Relaxed point defects in SbInO4 (P2/c)

Each is one defect in a periodic cell, named by the atoms that it adds and removes. Nearby atoms may have rearranged, and its site needn't be the most stable one. Unless it was free, the lattice is the bulk crystal's, which may come from another functional.

One O vacancy (In16O63Sb16, charge +2), loosely relaxed in r2SCAN:
95
Lattice="9.6312 -5.7635 -0.0811 -9.6312 -5.7635 0.0811 0.4492 -5.7635 -10.4493" pbc="T T T"
O 4.252 -12.026 -10.204
O -0.712 -6.483 -10.206
O -5.463 -12.082 -10.074
O -0.619 -12.093 -10.119
O 4.028 -9.308 -9.989
O -0.754 -15.081 -9.919
O -0.851 -9.354 -9.939
O -5.844 -9.373 -9.75
Sb 9.798 -10.833 -9.34
In 2.91 -13.221 -9.206
Sb 5.254 -10.566 -9.203
In 2.809 -7.676 -9.178
In -2.026 -13.37 -9.098
Sb -4.48 -10.602 -9.087
Sb 0.384 -10.6 -9.149
In -2.099 -7.753 -9.113
O 1.596 -9.323 -8.35
O 6.464 -9.314 -8.397
O -3.284 -9.335 -8.265
O 1.394 -12.123 -8.187
O 6.21 -12.103 -8.232
O 1.419 -6.204 -8.195
O -3.465 -12.086 -8.125
O 4.081 -10.976 -7.588
O -0.733 -10.976 -7.505
O -0.754 -5.201 -7.519
O -0.854 -13.774 -7.366
O -5.607 -10.96 -7.441
O 3.875 -7.959 -7.373
O -0.907 -7.95 -7.354
O -5.786 -7.969 -7.302
In 2.7 -9.635 -6.559
In 7.494 -9.614 -6.579
Sb 5.077 -6.693 -6.557
Sb 0.289 -12.458 -6.528
In -2.117 -9.632 -6.504
Sb -4.534 -6.679 -6.497
Sb 0.281 -6.687 -6.508
In -6.815 -9.638 -6.333
O 1.529 -13.765 -5.794
O 6.317 -7.948 -5.796
O -3.317 -7.95 -5.715
O 1.516 -7.938 -5.749
O 1.296 -10.966 -5.567
O 6.089 -10.944 -5.614
O 1.279 -5.146 -5.607
O -3.539 -10.947 -5.535
O -0.826 -12.108 -4.891
O -5.664 -6.323 -4.864
O -0.824 -6.32 -4.885
O 3.965 -6.3 -4.919
O 3.776 -9.315 -4.763
O -1.026 -9.31 -4.725
O -1.022 -3.562 -4.731
O -5.781 -9.273 -4.607
Sb 4.973 -10.596 -3.956
In 7.395 -7.684 -4
Sb -4.601 -10.598 -3.864
Sb 0.17 -10.589 -3.925
In 2.591 -7.672 -3.924
In -7.038 -7.645 -3.853
In -2.24 -7.643 -3.902
Sb 0.177 -4.826 -3.908
O 6.186 -9.325 -3.173
O -3.398 -9.317 -3.093
O 1.376 -9.326 -3.106
O 1.406 -3.56 -3.134
O 1.189 -12.1 -2.974
O 6.023 -6.346 -3.008
O -3.646 -6.325 -2.904
O 1.194 -6.33 -2.943
O -0.946 -10.979 -2.281
O -0.936 -5.197 -2.271
O 3.912 -5.182 -2.317
O -5.777 -5.178 -2.222
O -1.127 -7.969 -2.106
O 3.635 -7.942 -2.097
O -1.156 -2.257 -2.142
O -5.97 -7.953 -2.048
Sb 4.91 -6.683 -1.375
Sb 0.058 -0.994 -1.387
In -2.339 -9.595 -1.308
In 2.443 -9.62 -1.301
Sb -4.765 -6.683 -1.258
Sb 0.069 -6.694 -1.297
In -2.368 -3.896 -1.301
In 2.492 -3.875 -1.331
O 6.022 -8.015 -0.548
O -3.527 -7.94 -0.458
O 1.252 -2.221 -0.512
O 1.242 -7.978 -0.41
O 5.942 -5.189 -0.386
O 0.994 -10.991 -0.325
O -3.802 -5.165 -0.276
O 1.091 -5.211 -0.321

One O vacancy (In16O63Sb16, charge +1, atomic moments summing to 0.7 μB), relaxed in r2SCAN:
95
Lattice="9.6312 -5.7635 -0.0811 -9.6312 -5.7635 0.0811 0.4492 -5.7635 -10.4493" pbc="T T T"
O 4.231 -12.036 -10.199
O -5.443 -12.088 -10.066
O -0.635 -12.079 -10.123
O -0.607 -6.34 -10.113
O -0.848 -15.064 -9.953
O 4.016 -9.312 -9.987
O -0.828 -9.328 -9.936
O -5.811 -9.368 -9.774
Sb 0.353 -16.377 -9.171
In 2.888 -13.256 -9.21
Sb 5.236 -10.572 -9.196
In 2.799 -7.672 -9.168
In -2.031 -13.402 -9.117
Sb -4.455 -10.592 -9.095
Sb 0.383 -10.601 -9.149
In -2.017 -7.664 -9.123
O 6.43 -9.316 -8.377
O -3.251 -9.314 -8.305
O 1.607 -9.349 -8.347
O 1.381 -12.14 -8.196
O 6.193 -12.108 -8.233
O -3.44 -12.083 -8.128
O 1.437 -6.312 -8.149
O 4.065 -10.984 -7.579
O -0.736 -10.981 -7.509
O -0.762 -5.236 -7.498
O -0.86 -13.782 -7.371
O -5.579 -10.957 -7.447
O 3.892 -7.972 -7.369
O -5.794 -7.979 -7.307
O -0.917 -7.982 -7.337
In 7.514 -9.638 -6.586
Sb 5.092 -6.702 -6.563
Sb 0.278 -12.464 -6.535
In -2.129 -9.632 -6.525
In 2.694 -9.632 -6.548
Sb -4.546 -6.689 -6.501
Sb 0.283 -6.702 -6.53
In -6.861 -9.653 -6.382
O 1.515 -13.77 -5.798
O 6.334 -7.953 -5.792
O -3.334 -7.961 -5.715
O 1.5 -7.961 -5.73
O 1.291 -10.978 -5.571
O 6.087 -10.953 -5.618
O 1.284 -5.169 -5.59
O -3.539 -10.951 -5.537
O -0.835 -12.114 -4.899
O -5.668 -6.332 -4.863
O -0.821 -6.34 -4.881
O 3.972 -6.32 -4.923
O 3.782 -9.322 -4.758
O -1.042 -9.334 -4.729
O -1.029 -3.57 -4.717
O -5.814 -9.298 -4.638
Sb 4.982 -10.603 -3.961
In 7.405 -7.683 -3.983
Sb -4.621 -10.601 -3.874
Sb 0.166 -10.601 -3.924
In -7.06 -7.656 -3.861
In -2.241 -7.658 -3.912
In 2.584 -7.673 -3.929
Sb 0.175 -4.842 -3.912
O 6.191 -9.328 -3.165
O -3.419 -9.321 -3.095
O 1.377 -9.331 -3.122
O 1.396 -3.571 -3.136
O 1.164 -12.114 -2.977
O 6.01 -6.344 -3.008
O -3.648 -6.334 -2.914
O 1.19 -6.338 -2.935
O -0.952 -10.962 -2.284
O -0.938 -5.187 -2.267
O 3.895 -5.183 -2.32
O -5.775 -5.181 -2.235
O -5.98 -7.951 -2.06
O -1.137 -7.962 -2.118
O 3.641 -7.944 -2.103
O -1.166 -2.207 -2.095
Sb 4.904 -6.678 -1.368
In -2.348 -9.606 -1.306
In 2.452 -9.622 -1.318
Sb -4.774 -6.68 -1.265
Sb 0.054 -6.694 -1.297
In -2.359 -3.872 -1.285
In 2.474 -3.866 -1.33
Sb 0.06 -0.942 -1.325
O 6.052 -7.979 -0.535
O -3.55 -7.939 -0.474
O 1.254 -2.219 -0.509
O 1.066 -10.979 -0.374
O 1.229 -7.985 -0.425
O 5.913 -5.188 -0.386
O -3.797 -5.156 -0.296
O 1.085 -5.216 -0.322

One Sb vacancy (In16O64Sb15, charge -5), loosely relaxed in r2SCAN:
95
Lattice="9.6312 -5.7635 -0.0811 -9.6312 -5.7635 0.0811 0.4492 -5.7635 -10.4493" pbc="T T T"
O 8.799 -12.039 -10.501
O 4.121 -12.089 -10.139
O -0.641 -12.004 -10.092
O -0.786 -14.847 -10.047
O -5.342 -12.105 -10.03
O 3.944 -9.286 -9.956
O -5.587 -9.341 -9.912
O -0.822 -9.255 -9.916
In -1.987 -13.497 -9.174
Sb 5.132 -10.573 -9.172
In 2.643 -7.418 -9.215
In 2.773 -13.496 -9.114
Sb -4.345 -10.572 -9.116
Sb 0.393 -10.529 -9.145
In -1.857 -7.418 -9.074
O 1.608 -9.253 -8.373
O 6.369 -9.339 -8.373
O 6.129 -12.106 -8.256
O -3.157 -9.286 -8.331
O 1.56 -14.827 -8.225
O 1.431 -12 -8.195
O -3.335 -12.088 -8.148
O 1.62 -6.272 -7.869
O -0.708 -10.948 -7.507
O 4.064 -10.916 -7.498
O -5.423 -10.919 -7.449
O 3.922 -7.936 -7.435
O -1 -5.482 -7.389
O -1.008 -13.671 -7.272
O -0.818 -8.083 -7.348
O -5.696 -7.949 -7.228
In 7.603 -9.692 -6.659
Sb 0.327 -12.482 -6.594
In -7.058 -9.746 -6.585
In 2.675 -9.517 -6.581
Sb 0.278 -6.652 -6.558
Sb 5.136 -6.707 -6.606
In -2.105 -9.623 -6.544
Sb -4.526 -6.674 -6.476
O 6.303 -8.004 -5.783
O 1.469 -13.726 -5.694
O -3.279 -7.943 -5.696
O 1.316 -10.943 -5.622
O 6.092 -10.938 -5.604
O 1.447 -7.977 -5.647
O -3.485 -10.99 -5.505
O 1.255 -5.19 -5.467
O -0.826 -12.1 -4.957
O 4.002 -6.375 -4.94
O 3.775 -9.327 -4.757
O -0.814 -6.404 -4.786
O -5.644 -6.35 -4.817
O -5.866 -9.393 -4.72
O -1.042 -9.371 -4.732
O -1.059 -3.608 -4.701
Sb 0.206 -10.642 -3.975
Sb 4.985 -10.599 -3.961
In 7.422 -7.663 -4.025
Sb -4.646 -10.631 -3.88
In -7.056 -7.725 -3.88
In -2.235 -7.725 -3.875
In 2.549 -7.665 -3.897
Sb 0.133 -4.878 -3.865
O 6.195 -9.326 -3.165
O 1.153 -12.167 -3.05
O 1.398 -9.372 -3.139
O 1.382 -3.609 -3.106
O -3.425 -9.393 -3.038
O 5.967 -6.375 -2.979
O -3.648 -6.349 -2.939
O 1.165 -6.338 -2.881
O -0.916 -10.953 -2.371
O 3.822 -5.226 -2.335
O -5.753 -5.174 -2.235
O -0.976 -5.18 -2.217
O -1.109 -2.214 -2.193
O -1.131 -7.962 -2.139
O 3.663 -8.003 -2.135
O -6.013 -7.942 -2.058
In 2.366 -9.693 -1.262
Sb -4.766 -6.672 -1.279
Sb 4.832 -6.706 -1.313
In 2.444 -3.859 -1.293
In -2.337 -3.753 -1.26
Sb 0.06 -0.89 -1.281
In -2.236 -9.746 -1.172
Sb 0.013 -6.716 -1.245
O 1.34 -7.912 -0.562
O -3.597 -7.948 -0.529
O 6.046 -7.937 -0.485
O 1.158 -2.319 -0.493
O -8.295 -5.481 -0.368
O 5.758 -5.156 -0.39
O -3.726 -5.15 -0.34
O 1.047 -5.185 -0.333

One Sb vacancy (In16O64Sb15, charge -4, atomic moments summing to 0.8 μB), loosely relaxed in r2SCAN:
95
Lattice="9.6312 -5.7635 -0.0811 -9.6312 -5.7635 0.0811 0.4492 -5.7635 -10.4493" pbc="T T T"
O 8.792 -12.003 -10.499
O 4.13 -12.078 -10.15
O -0.724 -14.813 -10.067
O -0.631 -12.031 -10.09
O -5.333 -12.114 -10.032
O 3.955 -9.28 -9.953
O -5.623 -9.348 -9.89
O -0.824 -9.267 -9.918
In -2.003 -13.462 -9.151
Sb 5.138 -10.569 -9.171
In 2.65 -7.421 -9.201
In 2.788 -13.464 -9.135
Sb -4.352 -10.569 -9.118
Sb 0.393 -10.537 -9.144
In -1.863 -7.42 -9.086
O 1.611 -9.267 -8.37
O 6.411 -9.349 -8.399
O 6.12 -12.114 -8.255
O -3.169 -9.281 -8.333
O 1.507 -14.812 -8.218
O 1.419 -12.029 -8.195
O -3.343 -12.077 -8.136
O 1.626 -6.241 -7.87
O -5.435 -10.92 -7.452
O -0.716 -10.949 -7.51
O 4.061 -10.925 -7.506
O -0.823 -8.073 -7.358
O 3.928 -7.941 -7.433
O -0.99 -5.46 -7.394
O -0.994 -13.686 -7.29
O -5.728 -7.963 -7.246
Sb 0.307 -12.469 -6.584
In -7.043 -9.776 -6.576
In 7.589 -9.696 -6.638
In 2.677 -9.522 -6.577
Sb 5.132 -6.705 -6.596
Sb 0.274 -6.646 -6.563
In -2.111 -9.612 -6.547
Sb -4.541 -6.687 -6.48
O 6.309 -8 -5.785
O 1.479 -13.737 -5.743
O 1.449 -7.97 -5.66
O -3.295 -7.949 -5.695
O 1.309 -10.947 -5.621
O 6.082 -10.948 -5.607
O -3.492 -10.984 -5.507
O 1.252 -5.183 -5.471
O -0.831 -12.102 -4.952
O 3.997 -6.368 -4.938
O 3.774 -9.335 -4.755
O -5.652 -6.36 -4.823
O -0.814 -6.403 -4.784
O -5.869 -9.389 -4.724
O -1.044 -9.367 -4.733
O -1.054 -3.599 -4.696
Sb 0.204 -10.637 -3.972
Sb 4.985 -10.609 -3.96
In 7.418 -7.668 -4.014
Sb -4.646 -10.623 -3.879
In -7.065 -7.728 -3.889
In -2.227 -7.728 -3.866
In 2.553 -7.669 -3.906
Sb 0.134 -4.874 -3.866
O 6.196 -9.334 -3.166
O 1.152 -12.167 -3.054
O 1.393 -9.362 -3.142
O 1.383 -3.605 -3.106
O -3.424 -9.388 -3.034
O 5.972 -6.368 -2.981
O -3.641 -6.36 -2.933
O 1.169 -6.341 -2.886
O -0.914 -10.945 -2.366
O 3.828 -5.22 -2.333
O -5.743 -5.184 -2.231
O -0.971 -5.185 -2.217
O -1.112 -2.207 -2.177
O -1.142 -7.975 -2.091
O 3.659 -8 -2.133
O -5.998 -7.948 -2.06
In 2.379 -9.697 -1.28
Sb -4.752 -6.687 -1.275
Sb 0.031 -6.706 -1.254
Sb 4.836 -6.704 -1.323
In -2.34 -3.759 -1.262
In 2.449 -3.849 -1.291
Sb 0.063 -0.883 -1.275
In -2.253 -9.777 -1.183
O -3.565 -7.964 -0.51
O 1.329 -7.924 -0.546
O 6.041 -7.94 -0.488
O 1.161 -2.309 -0.482
O -8.303 -5.461 -0.364
O 5.771 -5.156 -0.388
O -3.723 -5.162 -0.332
O 1.054 -5.186 -0.329

One In vacancy (In15O64Sb16, charge -3), loosely relaxed in r2SCAN:
95
Lattice="9.6312 -5.7635 -0.0811 -9.6312 -5.7635 0.0811 0.4492 -5.7635 -10.4493" pbc="T T T"
O 4.223 -12.047 -10.211
O -5.419 -12.13 -10.057
O -0.644 -12.093 -10.127
O -0.606 -6.358 -10.111
O -0.878 -15.13 -9.96
O 4.007 -9.311 -9.978
O -5.527 -9.329 -9.882
O -0.794 -9.344 -9.925
Sb 0.382 -16.354 -9.153
Sb 5.188 -10.648 -9.204
In 2.801 -7.672 -9.166
In -2.015 -13.449 -9.144
Sb -4.411 -10.591 -9.098
Sb 0.414 -10.648 -9.129
In -2.015 -7.686 -9.11
O 1.5 -15.093 -8.373
O 1.594 -9.31 -8.357
O 6.396 -9.344 -8.41
O -3.151 -9.367 -8.294
O 6.245 -12.095 -8.208
O 1.388 -6.367 -8.195
O -3.424 -12.123 -8.142
O 1.379 -12.048 -8.125
O -5.535 -10.967 -7.452
O -0.776 -10.941 -7.483
O 4.147 -10.899 -7.501
O -0.763 -5.227 -7.509
O 3.872 -7.961 -7.359
O -0.987 -13.716 -7.309
O -5.671 -7.961 -7.285
O -0.91 -7.964 -7.312
Sb 0.279 -12.449 -6.568
In 2.679 -9.653 -6.576
In 7.474 -9.648 -6.611
In -6.932 -9.475 -6.645
Sb 5.086 -6.69 -6.579
In -2.116 -9.615 -6.482
Sb -4.553 -6.708 -6.503
Sb 0.3 -6.673 -6.545
O 6.289 -7.97 -5.772
O 1.446 -13.727 -5.715
O 1.496 -7.961 -5.736
O -3.282 -7.942 -5.68
O 6.103 -10.976 -5.576
O 1.285 -10.943 -5.552
O 1.294 -5.156 -5.605
O -3.531 -10.965 -5.523
O -0.836 -12.095 -4.889
O 3.985 -6.37 -4.921
O -0.818 -6.337 -4.898
O 3.774 -9.333 -4.771
O -5.665 -6.334 -4.816
O -5.89 -9.362 -4.713
O -1.027 -9.331 -4.685
O -1.057 -3.582 -4.723
In 7.392 -7.665 -3.982
Sb -4.673 -10.611 -3.895
Sb 0.193 -10.612 -3.909
Sb 4.965 -10.602 -3.944
In -7.053 -7.697 -3.877
In 2.572 -7.696 -3.927
In -2.24 -7.636 -3.901
Sb 0.187 -4.84 -3.942
O 6.211 -9.347 -3.163
O 1.41 -9.363 -3.092
O -3.453 -9.331 -3.119
O 1.377 -3.571 -3.114
O 1.167 -12.135 -2.965
O 1.185 -6.335 -2.988
O 5.987 -6.332 -2.998
O -3.662 -6.338 -2.906
O -0.951 -10.967 -2.282
O -0.953 -5.216 -2.31
O 3.864 -5.179 -2.335
O 3.706 -7.965 -2.171
O -5.774 -5.155 -2.2
O -5.976 -7.96 -2.068
O -1.198 -7.944 -2.122
O -1.136 -2.208 -2.112
In -2.363 -9.617 -1.322
Sb -4.78 -6.673 -1.26
Sb 0.074 -6.711 -1.3
Sb 4.872 -6.686 -1.32
In -2.322 -3.886 -1.274
In 2.473 -3.889 -1.309
Sb 0.065 -0.927 -1.306
In 2.453 -9.475 -1.16
O 6.139 -7.952 -0.577
O -3.571 -7.965 -0.491
O 1.196 -7.959 -0.519
O 1.281 -2.196 -0.525
O 1.053 -10.966 -0.353
O 5.926 -5.179 -0.402
O 1.002 -5.134 -0.385
O -3.717 -5.228 -0.294

One In vacancy (In15O64Sb16, charge -2, atomic moments summing to 0.8 μB), loosely relaxed in r2SCAN:
95
Lattice="9.6312 -5.7635 -0.0811 -9.6312 -5.7635 0.0811 0.4492 -5.7635 -10.4493" pbc="T T T"
O 4.221 -12.044 -10.209
O -5.427 -12.115 -10.056
O -0.645 -12.097 -10.127
O -0.607 -6.365 -10.119
O -0.848 -15.117 -9.973
O 4.011 -9.306 -9.979
O -0.806 -9.351 -9.922
O -5.568 -9.321 -9.838
Sb 0.376 -16.374 -9.172
Sb 5.189 -10.645 -9.207
In 2.8 -7.676 -9.167
In -2.011 -13.453 -9.138
Sb -4.406 -10.611 -9.081
Sb 0.413 -10.645 -9.129
In -2.019 -7.69 -9.115
O 1.538 -15.085 -8.414
O 6.408 -9.351 -8.412
O 1.591 -9.307 -8.356
O -3.184 -9.352 -8.279
O 6.247 -12.097 -8.208
O 1.396 -6.352 -8.196
O -3.423 -12.13 -8.134
O 1.382 -12.047 -8.128
O -0.78 -10.945 -7.488
O 4.147 -10.906 -7.5
O -0.74 -5.207 -7.515
O -5.54 -10.967 -7.448
O 3.873 -7.962 -7.359
O -0.954 -13.735 -7.322
O -0.917 -7.956 -7.316
O -5.686 -7.95 -7.308
Sb 0.283 -12.445 -6.57
In 2.678 -9.651 -6.576
In 7.481 -9.642 -6.609
In -6.935 -9.508 -6.619
Sb 5.086 -6.698 -6.569
In -2.114 -9.618 -6.481
Sb -4.533 -6.69 -6.5
Sb 0.301 -6.678 -6.545
O 6.298 -7.971 -5.775
O 1.474 -13.726 -5.739
O 1.496 -7.961 -5.736
O -3.294 -7.948 -5.684
O 6.112 -10.972 -5.571
O 1.286 -10.943 -5.551
O 1.294 -5.158 -5.606
O -3.533 -10.968 -5.524
O -0.831 -12.1 -4.893
O 3.983 -6.369 -4.916
O -0.818 -6.334 -4.901
O 3.772 -9.334 -4.768
O -5.659 -6.337 -4.827
O -5.881 -9.357 -4.718
O -1.029 -9.329 -4.686
O -1.049 -3.576 -4.726
In 7.392 -7.665 -3.983
Sb -4.668 -10.61 -3.893
Sb 0.189 -10.611 -3.911
Sb 4.967 -10.599 -3.942
In -7.052 -7.697 -3.876
In 2.571 -7.697 -3.926
In -2.24 -7.636 -3.901
Sb 0.184 -4.838 -3.941
O 6.203 -9.34 -3.16
O 1.403 -9.358 -3.088
O -3.451 -9.328 -3.117
O 1.38 -3.572 -3.118
O 1.169 -12.134 -2.969
O 1.18 -6.339 -2.977
O 5.983 -6.337 -2.994
O -3.662 -6.334 -2.903
O -0.949 -10.97 -2.282
O -0.961 -5.212 -2.313
O 3.865 -5.18 -2.336
O -5.775 -5.155 -2.196
O -5.976 -7.96 -2.067
O 3.679 -7.963 -2.147
O -1.185 -7.948 -2.12
O -1.145 -2.21 -2.11
In -2.364 -9.618 -1.323
Sb -4.782 -6.676 -1.259
Sb 0.057 -6.694 -1.303
Sb 4.869 -6.682 -1.318
In -2.328 -3.881 -1.277
In 2.474 -3.889 -1.31
Sb 0.065 -0.936 -1.316
In 2.451 -9.502 -1.183
O 6.107 -7.971 -0.563
O -3.563 -7.956 -0.488
O 1.208 -7.947 -0.502
O 1.279 -2.199 -0.525
O 1.058 -10.967 -0.356
O 5.931 -5.182 -0.4
O 1.003 -5.141 -0.386
O -3.739 -5.208 -0.288

One interstitial O atom (In16O65Sb16, charge -2), loosely relaxed in r2SCAN:
97
Lattice="9.6312 -5.7635 -0.0811 -9.6312 -5.7635 0.0811 0.4492 -5.7635 -10.4493" pbc="T T T"
O -5.378 -12.124 -10.2
O -0.588 -12.091 -10.077
O 4.19 -12.093 -10.097
O -0.635 -6.32 -10.114
O -0.79 -15.093 -9.922
O -5.611 -9.314 -9.942
O -0.785 -9.313 -9.939
O 4.009 -9.312 -9.941
Sb 0.397 -16.377 -9.101
In 2.802 -13.479 -9.148
In -1.995 -13.427 -9.113
Sb -4.444 -10.636 -9.147
Sb 0.411 -10.579 -9.114
Sb 5.211 -10.593 -9.147
In -2 -7.695 -9.072
In 2.875 -7.564 -9.117
O 6.456 -9.335 -8.392
O 1.627 -15.133 -8.286
O -3.186 -9.393 -8.343
O 1.628 -9.309 -8.338
O 1.444 -12.095 -8.187
O 6.225 -12.105 -8.193
O 1.28 -6.431 -8.186
O -3.396 -12.088 -8.129
O -5.868 -11.282 -7.9
O 4.108 -10.957 -7.503
O -0.754 -5.202 -7.474
O -0.683 -10.961 -7.446
O -0.896 -13.712 -7.317
O -5.698 -7.977 -7.296
O 3.945 -8.008 -7.335
O -0.989 -8.004 -7.243
In 7.518 -9.605 -6.576
Sb 5.102 -6.631 -6.561
Sb 0.373 -12.481 -6.53
In -6.723 -9.739 -6.452
In 2.713 -9.596 -6.545
Sb -4.513 -6.702 -6.472
Sb 0.246 -6.72 -6.502
In -2.303 -9.794 -6.424
O -4.558 -10.379 -6.176
O 1.612 -13.758 -5.795
O 6.257 -8.031 -5.822
O -3.315 -7.97 -5.654
O 1.512 -7.944 -5.711
O 1.372 -10.957 -5.56
O 6.125 -10.96 -5.608
O 1.288 -5.195 -5.571
O -2.927 -11.385 -4.953
O -0.558 -12.268 -4.792
O -5.613 -6.356 -4.825
O 4.056 -6.432 -4.845
O -0.834 -6.334 -4.849
O -0.984 -9.358 -4.74
O 3.76 -9.351 -4.723
O -1.05 -3.554 -4.697
O -6.012 -9.423 -4.44
Sb 5.021 -10.585 -3.969
In 7.346 -7.535 -4.028
Sb -4.543 -10.63 -3.944
Sb 0.221 -10.62 -3.921
In -2.186 -7.707 -3.887
In 2.595 -7.656 -3.903
Sb 0.18 -4.81 -3.914
In -7.071 -7.672 -3.849
O 6.216 -9.293 -3.188
O -3.432 -9.295 -3.051
O 1.384 -9.309 -3.111
O 1.296 -3.505 -3.045
O 1.279 -12.041 -2.864
O -3.577 -6.323 -2.937
O 1.186 -6.313 -2.941
O 6.01 -6.335 -2.814
O -0.9 -10.943 -2.267
O -0.946 -5.178 -2.258
O 3.889 -5.198 -2.288
O -5.703 -5.176 -2.249
O -1.131 -7.957 -2.07
O 3.651 -7.973 -2.1
O -5.941 -7.947 -2.069
O -1.16 -2.152 -2.117
In -2.341 -9.67 -1.272
In 2.471 -9.662 -1.336
Sb -4.692 -6.699 -1.317
Sb 0.068 -6.662 -1.29
Sb 4.849 -6.683 -1.296
In -2.345 -3.804 -1.297
In 2.517 -3.846 -1.326
Sb 0.077 -0.931 -1.283
O -3.5 -7.967 -0.476
O 1.27 -7.955 -0.505
O 6.068 -7.963 -0.489
O 1.299 -2.18 -0.466
O 1.074 -10.956 -0.294
O -3.707 -5.195 -0.32
O 1.072 -5.169 -0.327
O 5.872 -5.182 -0.319

One interstitial O atom (In16O65Sb16, charge -1, atomic moments summing to 0.9 μB), loosely relaxed in r2SCAN:
97
Lattice="9.6312 -5.7635 -0.0811 -9.6312 -5.7635 0.0811 0.4492 -5.7635 -10.4493" pbc="T T T"
O -5.423 -12.103 -10.16
O -0.593 -12.103 -10.086
O 4.184 -12.105 -10.093
O -0.632 -6.324 -10.117
O 4.002 -9.33 -9.953
O -0.799 -15.097 -9.911
O -5.613 -9.314 -9.923
O -0.785 -9.324 -9.95
In 2.823 -7.619 -9.164
Sb 0.397 -16.381 -9.112
In 2.8 -13.474 -9.134
In -1.995 -13.436 -9.109
Sb -4.425 -10.622 -9.145
Sb 0.401 -10.6 -9.127
Sb 5.207 -10.599 -9.143
In -1.997 -7.685 -9.097
O -3.156 -9.387 -8.364
O 6.436 -9.339 -8.364
O 1.611 -15.121 -8.299
O 1.612 -9.331 -8.343
O -3.455 -12.152 -8.203
O 1.429 -12.106 -8.172
O 6.222 -12.115 -8.193
O 1.324 -6.406 -8.186
O -5.813 -11.168 -7.758
O -0.7 -10.975 -7.461
O 4.093 -10.983 -7.508
O -0.739 -5.204 -7.476
O 3.894 -8.041 -7.385
O -0.897 -13.73 -7.316
O -5.685 -8.016 -7.278
O -0.949 -7.99 -7.284
In 7.52 -9.611 -6.568
Sb 5.046 -6.703 -6.641
Sb 0.343 -12.484 -6.522
In -6.818 -9.706 -6.45
In -2.171 -9.69 -6.461
In 2.687 -9.634 -6.545
Sb -4.51 -6.709 -6.469
Sb 0.265 -6.711 -6.507
O -4.222 -10.542 -6.236
O 1.578 -13.755 -5.766
O 6.318 -7.912 -5.826
O -3.298 -7.967 -5.653
O 1.537 -7.935 -5.727
O 1.347 -10.973 -5.555
O 6.113 -10.949 -5.606
O 1.29 -5.198 -5.56
O 4.081 -6.38 -4.885
O -0.837 -6.333 -4.862
O -0.656 -12.205 -4.821
O -2.9 -11.102 -4.804
O 3.79 -9.331 -4.756
O -5.624 -6.356 -4.829
O -0.925 -9.286 -4.734
O -1.048 -3.551 -4.692
O -5.892 -9.394 -4.563
Sb 5.006 -10.594 -3.961
In 7.35 -7.558 -3.996
Sb 0.215 -10.606 -3.914
In -2.204 -7.703 -3.862
In 2.613 -7.653 -3.918
Sb 0.171 -4.825 -3.911
Sb -4.565 -10.614 -3.82
In -7.053 -7.679 -3.848
O 6.209 -9.3 -3.189
O 1.413 -9.324 -3.119
O 1.351 -3.545 -3.089
O -3.491 -9.239 -2.955
O 1.239 -12.067 -2.895
O -3.599 -6.324 -2.92
O 1.184 -6.331 -2.946
O 5.999 -6.355 -2.814
O -0.922 -10.939 -2.273
O -0.939 -5.188 -2.258
O 3.866 -5.21 -2.278
O -5.732 -5.19 -2.25
O -5.968 -7.957 -2.055
O -1.13 -7.969 -2.063
O 3.655 -7.975 -2.108
O -1.161 -2.169 -2.115
In 2.472 -9.656 -1.326
Sb -4.721 -6.705 -1.293
Sb 0.076 -6.682 -1.291
Sb 4.846 -6.707 -1.274
In 2.487 -3.86 -1.317
In -2.347 -3.832 -1.3
Sb 0.063 -0.927 -1.297
In -2.344 -9.656 -1.244
O -3.526 -7.964 -0.452
O 1.275 -7.968 -0.495
O 6.069 -7.985 -0.498
O 1.267 -2.201 -0.495
O 1.067 -10.962 -0.308
O -3.733 -5.195 -0.33
O 1.075 -5.189 -0.327
O 5.868 -5.199 -0.316
